Relaxed surfaces of ZnBeSi2N4 (I-4)

Miller indices refer to the conventional cell with roughly a = 4.2 Å, c = 8.3 Å. A slab's termination, or an adsorbate's site, needn't be the most stable one. Unless it was free, the lattice is the bulk crystal's, which may come from another functional.

A (110) slab (4 Be, 16 N, 8 Si and 4 Zn atoms), relaxed in r2SCAN with the first 16 atoms held:
32
Lattice="5.1019 0 0 -1.5786 4.8516 0 0 0 24.6188" pbc="T T F"
N -0.708 4.174 9.968
Be 2.551 0 10.117
Si -0.789 2.426 10.117
N 2.675 1.807 10.267
Zn 0 0 11.616
N 0.076 1.982 11.58
Si 1.762 2.426 11.616
N 1.662 4.166 11.653
N 2.633 1.748 12.966
Si 2.551 0 13.115
Be -0.789 2.426 13.115
N -0.665 4.233 13.265
Si 0 0 14.614
Zn 1.762 2.426 14.614
N 1.838 4.408 14.578
N -0.099 1.74 14.651
N 2.802 1.717 6.901
N -0.64 4.222 7.244
Si 2.429 0.18 7.349
Be 4.153 2.508 7.345
Zn 1.778 2.41 8.503
Si 0.011 0 8.577
N 1.862 4.362 8.584
N -0.078 1.742 8.661
N -0.701 4.177 15.98
Si -0.785 2.435 16.129
Be 2.542 0.018 16.201
N 2.694 1.794 16.334
Si 1.607 2.631 17.361
N 0.107 1.949 17.515
Zn 5.004 0.06 17.576
N 1.683 4.229 17.641

A (110) slab (8 Be, 32 N, 16 Si and 8 Zn atoms), relaxed in r2SCAN:
64
Lattice="5.996 0 0 0 8.2563 0 0 0 25.9319" pbc="T T F"
N 0.224 2.955 7.161
Si 1.793 2.188 7.281
Be 5.035 1.996 7.456
N 4.505 6.729 7.636
N 1.861 0.499 7.654
Zn 0.215 7.665 8.026
Zn 2.968 4.206 8.23
Si 3.361 7.946 8.31
Si 0.006 4.282 8.373
N 4.567 5.372 8.427
N 4.407 1.096 8.536
N 1.35 5.289 8.551
N 5.903 3.13 9.791
N 2.982 7.171 9.82
Si 4.464 2.107 9.972
Si 1.516 6.236 9.977
Be 4.506 6.232 9.98
N 2.994 3.094 10.099
N 0.081 7.225 10.09
Be 1.412 2.382 10.271
Si 0 0.074 11.413
Zn 2.976 0.079 11.416
N 4.637 1.172 11.43
N 1.333 1.221 11.508
Si 3.004 4.205 11.472
Zn 5.989 4.216 11.484
N 1.655 5.292 11.463
N 4.355 5.294 11.51
N 2.97 3.108 12.832
N 5.963 7.241 12.791
Si 4.498 6.287 12.935
Be 4.494 2.129 12.972
Si 1.498 2.159 12.997
Be 1.502 6.257 12.96
N 0.033 3.113 13.141
N 3.026 7.236 13.1
Zn 0.007 0.088 14.448
N 1.641 1.166 14.422
N 4.663 5.349 14.424
Si 2.991 0.077 14.46
N 4.341 1.164 14.469
Si 0 4.202 14.519
Zn 3.02 4.207 14.516
N 1.359 5.3 14.502
Be 4.584 6.51 15.661
N 5.915 3.097 15.842
N 3.002 7.222 15.833
Be 1.49 2.104 15.952
Si 4.48 2.107 15.955
Si 1.532 6.235 15.96
N 3.014 3.043 16.112
N 0.093 7.258 16.141
N 4.646 1.161 17.38
N 1.589 5.224 17.396
N 1.429 1.244 17.505
Si 5.99 0.154 17.559
Si 2.635 3.818 17.622
Zn 3.028 0.078 17.702
Zn 5.781 3.537 17.906
N 1.491 2.601 18.296
N 4.135 4.627 18.278
Be 0.961 6.125 18.476
Si 4.203 6.316 18.651
N 5.772 7.083 18.771

A (102) slab (7 Be, 28 N, 14 Si and 7 Zn atoms), relaxed in r2SCAN with the first 24 atoms held:
56
Lattice="4.2398 0 0 0 11.8351 0 0 0 23.0618" pbc="T T F"
N 3.311 1.408 9.928
Si 0 2.88 10.034
Be 0 5.839 10.034
N 3.048 7.211 10.039
Zn 0 8.797 10.034
N 3.1 10.42 9.993
Si 0 11.756 10.034
N 3.26 4.314 10.176
N 1.191 5.807 11.407
Zn 2.12 1.361 11.513
N 0.98 2.984 11.472
Si 2.12 4.32 11.513
Si 2.12 7.279 11.513
Be 2.12 10.237 11.513
N 0.929 11.61 11.518
N 1.14 8.713 11.655
N 3.311 10.206 12.885
Be 0 2.801 12.992
N 3.048 4.174 12.997
Zn 0 5.76 12.992
N 3.1 7.383 12.951
Si 0 8.718 12.992
Si 0 11.677 12.992
N 3.26 1.277 13.134
N 3.523 4.453 6.882
N 3.013 1.632 7.012
N 3.166 10.165 7.142
Zn 4.031 11.832 7.099
N 3.231 7.348 7.216
Si 4.01 2.886 7.279
Si 4.074 5.939 7.339
Be 4.047 8.87 7.361
N 1.175 8.839 8.434
Be 2.1 1.374 8.488
N 0.949 2.831 8.546
Zn 2.13 4.382 8.5
N 1.038 6.014 8.519
Si 2.116 7.407 8.539
Si 2.152 10.333 8.471
N 1.138 11.761 8.655
N 1.196 2.771 14.423
N 0.986 11.764 14.433
Si 2.139 1.257 14.547
Si 2.141 4.195 14.511
Be 2.08 7.222 14.468
N 0.974 8.533 14.463
N 1.198 5.703 14.648
Zn 2.144 10.194 14.634
Si 4.052 5.756 15.645
Si 4.065 8.684 15.735
Be 4.009 11.627 15.775
Zn 4.108 2.592 15.905
N 3.219 4.349 15.853
N 3.279 7.204 15.909
N 3.033 1.066 15.959
N 3.489 10.127 16.157

A (101) slab (3 Be, 12 N, 6 Si and 3 Zn atoms), relaxed in r2SCAN with the first 8 atoms held:
24
Lattice="4.2398 0 0 -2.1199 4.6406 0 0 0 24.6986" pbc="T T F"
Zn 2.12 2.704 10.742
N 0.929 1.202 11.252
Be 0 4.54 11.684
N -0.98 3.141 12.305
Si 0 1.735 12.627
N 3.311 0.307 12.995
Si 2.12 3.572 13.57
N 0.98 2.292 13.957
Zn 2.182 4.488 7.021
N 1.033 3.097 7.506
Be 1.948 1.922 8.218
N 1.165 0.436 8.513
Si 0.06 3.648 8.794
N -0.913 2.22 9.176
Si -0.007 0.844 9.825
N 0.966 4.226 10.178
Zn 2.117 0.752 14.524
N -1.214 3.918 15.007
Be -0.051 2.661 15.538
N 3.291 1.24 16.099
Si 2.13 4.418 16.489
N 1.159 3.033 16.743
Si 1.899 1.569 17.054
N 1.09 0.288 17.664

A (112) slab (5 Be, 20 N, 10 Si and 5 Zn atoms), relaxed in r2SCAN with the first 16 atoms held:
40
Lattice="5.1019 0 0 0 5.996 0 0 0 26.0605" pbc="T T F"
N 0.708 1.648 11.822
N 3.439 5.96 11.813
N 0.665 4.348 11.88
N 3.264 3.034 12.055
Zn 1.579 0 12.499
Be 4.13 1.499 12.499
Si 1.579 2.998 12.499
Si 4.13 4.497 12.499
N 1.678 2.962 14.239
N 4.048 4.646 14.247
N 4.005 1.35 14.306
N 1.502 0.036 14.481
Si 4.919 0 14.925
Si 2.368 1.499 14.925
Zn 4.919 2.998 14.925
Be 2.368 4.497 14.925
N 4.168 1.696 7.113
N 4.242 4.366 7.128
N 1.696 3.002 7.171
Zn 4.85 0.067 7.568
Si 0.032 2.965 7.6
Be 2.713 1.779 7.742
Si 2.731 4.141 7.762
N 2.423 1.339 9.439
N 0.147 2.985 9.41
N 2.458 4.658 9.383
N 5.046 0.029 9.629
Si 3.366 0.005 10.064
Si 0.783 1.504 10.067
Zn 3.402 2.97 10.1
Be 0.774 4.487 10.062
N 2.273 4.394 16.435
N 2.25 1.65 16.708
N 5.047 5.922 16.817
Be 0.575 1.527 17.135
N 4.738 3 17.123
Zn 3.122 5.944 17.298
Si 2.948 3.152 17.443
Si 0.84 4.325 17.46
N 1.9 3.718 18.724

A (110) slab (8 Be, 32 N, 16 Si and 8 Zn atoms), relaxed in r2SCAN:
64
Lattice="5.996 0 0 0 8.2563 0 0 0 26.0047" pbc="T T F"
N 1.662 5.205 6.858
Zn 0.07 4.349 7.066
N 4.394 5.115 7.106
Si 2.967 4.349 7.242
Be 1.55 6.587 7.88
N 2.976 2.828 8.152
N 0.046 7.147 8.211
Si 4.574 6.339 8.334
N 3.071 7.224 8.491
N 0.012 2.954 8.613
Be 4.477 2.141 8.787
Si 1.517 2.18 8.786
Zn 0.002 8.129 9.849
N 4.647 5.245 9.922
Si 3.013 8.17 9.902
N 1.652 1.043 9.987
N 4.341 1.071 10.052
Si 5.966 4.15 10.052
Zn 3.045 4.208 10.094
N 1.36 5.074 10.176
N 2.962 7.116 11.309
N 5.921 2.973 11.352
Si 4.479 2.003 11.54
Si 1.497 6.149 11.497
Be 4.506 6.175 11.457
Be 1.472 2.036 11.565
N 0.04 7.128 11.624
N 3.021 2.978 11.665
N 4.635 1.049 12.988
N 1.339 1.082 13.007
Zn 0.017 4.077 13.027
Si 2.996 4.091 13.031
N 1.659 5.211 12.998
N 4.359 5.177 13.017
Si 0.002 8.219 12.974
Zn 2.981 8.206 12.977
N 5.973 7.106 14.34
N 2.958 3 14.381
Be 1.526 6.165 14.44
Si 1.501 2.021 14.508
Be 4.488 2.047 14.548
Si 4.515 6.131 14.465
N 0.036 2.988 14.695
N 3.073 7.101 14.652
N 1.637 0.946 15.829
Zn 5.949 0.08 15.911
Si 3.028 0.021 15.953
N 1.346 5.171 16.017
N 4.652 5.199 15.953
N 4.347 1.117 16.082
Si 5.981 4.042 16.103
Zn 2.996 4.001 16.156
Si 1.481 6.308 17.219
Be 4.517 6.269 17.218
N 2.986 7.082 17.392
N 5.923 3.096 17.513
Si 4.42 2.211 17.671
N 2.952 3.019 17.794
N 0.022 6.957 17.853
Be 1.448 2.459 18.124
Si 0.031 0.221 18.762
Zn 2.927 0.221 18.938
N 4.6 0.987 18.899
N 1.336 1.076 19.147
